Relaxed structures: Pnma Ru2Si(100) on P-3m1 CaZn2As2(0001)

1 cell of Ru2Si(100) on 2 of CaZn2As2(0001), with [010] along [11-20]; the film is strained by +3.2% and −3.0% in the plane and +0.4% along its normal. The learned potential PET-MAD placed the film on the substrate, for up to three pairs of terminations. DFT then relaxed up to 6 Å on each side of the interface, with the rest of the substrate held and the rest of the film rigid, and the same atoms of each slab alone.

The interface (16 As, 8 Ca, 20 Ru, 10 Si and 16 Zn atoms), relaxed in r2SCAN+rVV10:
70
Lattice="4.1336 0 0 0 7.1596 0 0 0 53.76" pbc="T T F"
Zn 2.067 1.195 7.383
Zn 0 4.774 7.383
As 4.131 2.387 7.756
As 2.064 5.967 7.756
Ca 0.002 0.005 9.696
Ca 2.069 3.585 9.696
As 2.067 1.193 11.497
As 0 4.773 11.497
Zn 0 2.386 12.264
Zn 2.067 5.966 12.264
Zn 2.067 1.193 14.078
Zn 0 4.773 14.078
As 0 2.386 14.851
As 2.067 5.966 14.851
Ca 0 0 16.653
Ca 2.067 3.58 16.653
As 2.067 1.193 18.455
As 0 4.773 18.455
Zn 0 2.386 19.227
Zn 2.067 5.966 19.227
Zn 2.067 1.193 21.041
Zn 0 4.773 21.041
As 0 2.386 21.814
As 2.067 5.966 21.814
Ca 0 0 23.616
Ca 2.067 3.58 23.616
As 2.067 1.193 25.418
As 0 4.773 25.418
Zn 0 2.386 26.19
Zn 2.067 5.966 26.19
Zn 2.067 1.193 28.004
Zn 0 4.773 28.004
As 0.001 2.384 28.767
As 2.068 5.966 28.769
Ca 0.003 0.009 30.563
Ca 2.068 3.596 30.555
As 2.074 1.295 32.335
As 0.004 4.599 32.513
Zn 2.071 6.13 32.695
Zn 0.009 2.231 33.409
Ru 0.005 6.389 34.233
Ru 2.079 4.194 34.315
Ru 2.076 1.27 34.906
Si 2.073 6.152 35.577
Si 0.009 2.333 35.837
Ru 0.009 4.702 36.149
Ru 0.009 0.167 36.788
Ru 2.075 3.25 36.886
Si 2.076 1.112 37.922
Ru 2.077 5.869 37.912
Ru 0.009 2.208 38.623
Si 0.01 4.611 38.554
Ru 0.011 6.779 39.481
Ru 2.076 3.734 39.553
Ru 2.078 1.128 40.371
Si 2.076 5.882 40.595
Si 0.011 2.299 41.076
Ru 0.009 4.705 41.299
Ru 0.01 0.102 42.055
Ru 2.076 3.194 42.144
Si 2.077 0.991 42.97
Ru 2.075 5.74 43.05
Ru 0.011 2.257 43.644
Si 0.009 4.688 43.846
Ru 0.011 6.925 44.744
Ru 2.077 3.64 44.817
Ru 2.077 1.122 45.296
Si 2.076 5.849 45.778
Si 0.009 2.391 45.988
Ru 0.011 4.724 46.382

The strained slab of Pnma Ru2Si(100) alone (20 Ru and 10 Si atoms), relaxed in r2SCAN+rVV10:
30
Lattice="4.1336 0 0 0 7.1596 0 0 0 25.6" pbc="T T F"
Ru 2.079 3.2 6.805
Ru 0.013 6.79 6.775
Si 2.079 5.473 7.489
Ru 2.079 0.757 7.695
Si 0.013 2.278 7.737
Ru 0.013 4.598 8.338
Ru 0.013 0.314 9.268
Ru 2.08 3.016 9.327
Ru 2.08 5.78 9.926
Si 2.079 0.946 10.452
Si 0.012 4.564 10.713
Ru 0.012 2.211 11.136
Ru 0.013 6.717 11.822
Ru 2.079 3.78 11.969
Ru 2.081 1.175 12.786
Si 2.079 5.928 13.011
Si 0.013 2.346 13.491
Ru 0.011 4.752 13.715
Ru 0.012 0.148 14.471
Ru 2.079 3.24 14.56
Si 2.08 1.038 15.386
Ru 2.077 5.786 15.466
Ru 0.014 2.304 16.06
Si 0.012 4.735 16.262
Ru 2.08 3.686 17.233
Ru 0.013 6.972 17.16
Ru 2.08 1.168 17.711
Si 2.079 5.895 18.193
Si 0.012 2.437 18.404
Ru 0.014 4.771 18.798

The interface (16 As, 8 Ca, 20 Ru, 10 Si and 16 Zn atoms), relaxed in r2SCAN+rVV10:
70
Lattice="4.1336 0 0 0 7.1596 0 0 0 53.76" pbc="T T F"
Zn 2.067 1.195 7.14
Zn 0 4.774 7.14
As 4.131 2.387 7.514
As 2.064 5.967 7.514
Ca 0.002 0.005 9.453
Ca 2.069 3.585 9.453
As 2.067 1.193 11.254
As 0 4.773 11.254
Zn 0 2.386 12.021
Zn 2.067 5.966 12.021
Zn 2.067 1.193 13.836
Zn 0 4.773 13.836
As 0 2.386 14.608
As 2.067 5.966 14.608
Ca 0 0 16.41
Ca 2.067 3.58 16.41
As 2.067 1.193 18.212
As 0 4.773 18.212
Zn 0 2.386 18.984
Zn 2.067 5.966 18.984
Zn 2.067 1.193 20.799
Zn 0 4.773 20.799
As 0 2.386 21.571
As 2.067 5.966 21.571
Ca 0 0 23.373
Ca 2.067 3.58 23.373
As 2.067 1.193 25.175
As 0 4.773 25.175
Zn 0 2.386 25.947
Zn 2.067 5.966 25.947
Zn 2.067 1.193 27.761
Zn 0 4.773 27.761
As 4.132 2.382 28.527
As 2.067 5.967 28.526
Ca 2.061 3.561 30.294
Ca 0 0.04 30.353
As 4.112 4.841 32.02
As 2.065 1.094 32.31
Zn 0.042 2.626 32.749
Zn 2.037 5.817 33.038
Ru 4.091 0.42 33.87
Ru 4.1 4.732 34.549
Si 4.083 2.417 35.199
Si 2.028 5.751 35.487
Ru 2.023 1.038 35.671
Ru 2.026 3.543 36.333
Ru 4.092 6.677 36.487
Ru 4.093 2.084 37.516
Si 4.09 4.505 37.472
Si 2.025 0.774 38.012
Ru 2.023 5.556 38.214
Ru 2.025 2.981 39.028
Ru 4.09 7.09 39.16
Ru 4.092 4.519 39.924
Si 4.09 2.113 40.148
Si 2.025 5.69 40.629
Ru 2.022 0.937 40.853
Ru 2.024 3.541 41.619
Ru 4.091 6.529 41.788
Ru 4.089 1.931 42.581
Si 4.093 4.344 42.779
Si 2.024 0.75 43.172
Ru 2.026 5.553 43.509
Ru 2.022 2.897 44.167
Ru 4.096 7.105 44.557
Ru 4.091 4.495 45.146
Ru 2.031 0.674 45.662
Si 4.097 2.191 45.834
Si 2.023 5.437 45.913
Ru 2.029 3.126 46.67

The strained slab of Pnma Ru2Si(100) alone (20 Ru and 10 Si atoms), relaxed in r2SCAN+rVV10:
30
Lattice="4.1336 0 0 0 7.1596 0 0 0 25.6" pbc="T T F"
Ru 4.075 6.609 6.497
Si 4.075 1.808 7.158
Ru 4.075 4.191 7.41
Si 2.008 5.756 7.456
Ru 2.008 0.923 7.941
Ru 2.008 3.617 8.722
Ru 4.075 6.51 8.98
Ru 4.075 1.998 9.596
Si 4.074 4.359 9.98
Si 2.008 0.746 10.29
Ru 2.008 5.529 10.656
Ru 2.008 2.921 11.377
Ru 4.074 7.12 11.549
Ru 4.076 4.509 12.335
Si 4.074 2.103 12.559
Si 2.009 5.68 13.039
Ru 2.006 0.927 13.263
Ru 2.008 3.532 14.03
Ru 4.075 6.519 14.199
Ru 4.073 1.922 14.991
Si 4.077 4.335 15.189
Si 2.008 0.74 15.582
Ru 2.01 5.543 15.919
Ru 2.006 2.887 16.578
Ru 4.08 7.095 16.967
Ru 4.075 4.486 17.557
Ru 2.015 0.665 18.072
Si 4.081 2.181 18.244
Si 2.007 5.427 18.324
Ru 2.013 3.116 19.081

The interface (16 As, 8 Ca, 20 Ru, 10 Si and 16 Zn atoms), relaxed in r2SCAN+rVV10:
70
Lattice="4.1336 0 0 0 7.1596 0 0 0 53.76" pbc="T T F"
Zn 2.067 1.195 7.256
Zn 0 4.774 7.256
As 4.131 2.387 7.63
As 2.064 5.967 7.63
Ca 0.002 0.005 9.569
Ca 2.069 3.585 9.569
As 2.067 1.193 11.37
As 0 4.773 11.37
Zn 0 2.386 12.137
Zn 2.067 5.966 12.137
Zn 2.067 1.193 13.952
Zn 0 4.773 13.952
As 0 2.386 14.724
As 2.067 5.966 14.724
Ca 0 0 16.526
Ca 2.067 3.58 16.526
As 2.067 1.193 18.328
As 0 4.773 18.328
Zn 0 2.386 19.1
Zn 2.067 5.966 19.1
Zn 2.067 1.193 20.915
Zn 0 4.773 20.915
As 0 2.386 21.687
As 2.067 5.966 21.687
Ca 0 0 23.489
Ca 2.067 3.58 23.489
As 2.067 1.193 25.291
As 0 4.773 25.291
Zn 0 2.386 26.063
Zn 2.067 5.966 26.063
Zn 2.067 1.193 27.877
Zn 0 4.773 27.877
As 2.058 5.96 28.628
As 0 2.385 28.652
Ca 2.067 3.629 30.437
Ca 4.09 7.113 30.428
As 1.959 1.124 32.118
As 0.349 4.879 32.49
Zn 3.828 2.482 32.651
Zn 2.679 6.235 33.48
Ru 0.757 0.806 34.357
Si 0.891 3.173 34.638
Ru 0.823 5.406 35.127
Ru 2.929 2.435 35.38
Ru 2.884 6.997 35.98
Si 2.87 4.662 36.479
Si 0.822 0.998 36.777
Ru 0.812 3.422 37.087
Ru 0.777 5.993 37.798
Ru 2.876 1.832 37.92
Ru 2.867 4.445 38.83
Si 2.855 6.838 38.946
Si 0.802 3.217 39.491
Ru 0.795 0.819 39.653
Ru 0.797 5.372 40.491
Ru 2.867 2.38 40.568
Ru 2.864 6.936 41.385
Si 2.865 4.529 41.609
Si 0.797 0.944 42.064
Ru 0.8 3.34 42.286
Ru 0.799 5.951 43.123
Ru 2.865 1.789 43.214
Ru 2.868 4.347 43.998
Si 2.868 6.76 44.113
Si 0.802 3.144 44.65
Ru 0.804 0.746 45.111
Ru 0.8 5.331 45.702
Ru 2.87 2.288 45.814
Ru 2.867 6.971 46.39
Si 2.866 4.528 46.556

The strained slab of Pnma Ru2Si(100) alone (20 Ru and 10 Si atoms), relaxed in r2SCAN+rVV10:
30
Lattice="4.1336 0 0 0 7.1596 0 0 0 25.6" pbc="T T F"
Si 0.775 3.222 6.683
Ru 0.776 0.79 6.877
Ru 0.776 5.479 7.445
Ru 2.842 2.518 7.591
Ru 2.843 7.036 8.078
Si 2.842 4.706 8.736
Si 0.776 1.056 9.166
Ru 0.775 3.464 9.31
Ru 0.775 6.014 10.072
Ru 2.842 1.82 10.16
Ru 2.841 4.479 11.071
Si 2.842 6.85 11.27
Si 0.776 3.246 11.721
Ru 0.775 0.848 11.916
Ru 2.843 2.408 12.832
Ru 0.774 5.399 12.755
Ru 2.84 6.963 13.649
Si 2.841 4.556 13.873
Si 0.774 0.972 14.328
Ru 0.776 3.368 14.55
Ru 0.776 5.978 15.387
Ru 2.842 1.817 15.477
Ru 2.844 4.375 16.262
Si 2.845 6.787 16.377
Si 0.778 3.171 16.914
Ru 0.781 0.774 17.375
Ru 0.776 5.359 17.966
Ru 2.846 2.315 18.078
Ru 2.844 6.998 18.654
Si 2.842 4.555 18.82
